Relaxed crystal structures

U3Fe2Si7 (Cmmm), relaxed in PBE:
{"group": "Cmmm", "cell": {"a": 3.989, "b": 24.279, "c": 4.019}, "sites": [["U", "2a", 0, 0, 0], ["U", "4j", 0, 0.3156, 0.5], ["Fe", "4i", 0, 0.1281, 0], ["Si", "2c", 0.5, 0, 0.5], ["Si", "4i", 0, 0.2219, 0], ["Si", "4i", 0, 0.414, 0], ["Si", "4j", 0, 0.0865, 0.5]]}

NbFeSi (Pnma), relaxed in PBE:
{"group": "Pnma", "cell": {"a": 6.218, "b": 3.737, "c": 6.987}, "sites": [["Nb", "4c", 0.0138, 0.25, 0.6885], ["Fe", "4c", 0.1466, 0.25, 0.0661], ["Si", "4c", 0.7786, 0.25, 0.1133]]}

Nb5Si3B (P63/mcm), relaxed in PBE:
{"group": "P6_3/mcm", "cell": {"a": 7.656, "c": 5.284}, "sites": [["Nb", "4d", "1/3", "2/3", 0], ["Nb", "6g", 0.2469, 0, 0.25], ["Si", "6g", 0.5981, 0, 0.25], ["B", "2b", 0, 0, 0]]}

TaNb4Si3 (I4/mcm), relaxed in PBE:
{"group": "I4/mcm", "cell": {"a": 6.599, "c": 11.904}, "sites": [["Ta", "4c", 0, 0, 0], ["Nb", "16l", 0.1664, 0.6664, 0.1486], ["Si", "4a", 0, 0, 0.25], ["Si", "8h", 0.3709, 0.8709, 0]]}

Ta2Nb3Si3B (P63/mcm), relaxed in PBE:
{"group": "P6_3/mcm", "cell": {"a": 7.634, "c": 5.302}, "sites": [["Ta", "4d", "1/3", "2/3", 0], ["Nb", "6g", 0.2475, 0, 0.25], ["Si", "6g", 0.5985, 0, 0.25], ["B", "2b", 0, 0, 0]]}

Nb4WSi3 (I4/mcm), relaxed in PBE:
{"group": "I4/mcm", "cell": {"a": 9.974, "c": 5.079}, "sites": [["W", "4b", 0, 0.5, 0.25], ["Nb", "16k", 0.0776, 0.221, 0], ["Si", "4a", 0, 0, 0.25], ["Si", "8h", 0.1622, 0.6622, 0]]}

Ta2Nb4Si3 (I4/mcm), relaxed in PBE:
{"group": "I4/mcm", "cell": {"a": 6.194, "c": 15.354}, "sites": [["Ta", "8h", 0.164, 0.664, 0], ["Nb", "16l", 0.1628, 0.6628, 0.3342], ["Si", "4a", 0, 0, 0.25], ["Si", "8f", 0, 0, 0.0834]]}

Ta2Nb3Si3B (Cmcm), relaxed in PBE:
{"group": "Cmcm", "cell": {"a": 13.229, "b": 7.647, "c": 5.276}, "sites": [["Nb", "8e", 0.3331, 0, 0], ["Nb", "4c", 0, 0.2472, 0.25], ["Ta", "8g", 0.1232, 0.8771, 0.25], ["Si", "4c", 0, 0.5975, 0.25], ["Si", "8g", 0.2987, 0.7015, 0.25], ["B", "4a", 0, 0, 0]]}

Zr3Nb2Si3 (P63/mcm), relaxed in PBE:
{"group": "P6_3/mcm", "cell": {"a": 7.854, "c": 5.395}, "sites": [["Nb", "4d", "1/3", "2/3", 0], ["Zr", "6g", 0.2537, 0, 0.25], ["Si", "6g", 0.6054, 0, 0.25]]}

ZrTaSi (P4/nmm), relaxed in PBE:
{"group": "P4/nmm", "origin": 2, "cell": {"a": 3.84, "c": 7.436}, "sites": [["Ta", "2a", 0.75, 0.25, 0], ["Zr", "2c", 0.25, 0.25, 0.6386], ["Si", "2c", 0.25, 0.25, 0.2605]]}
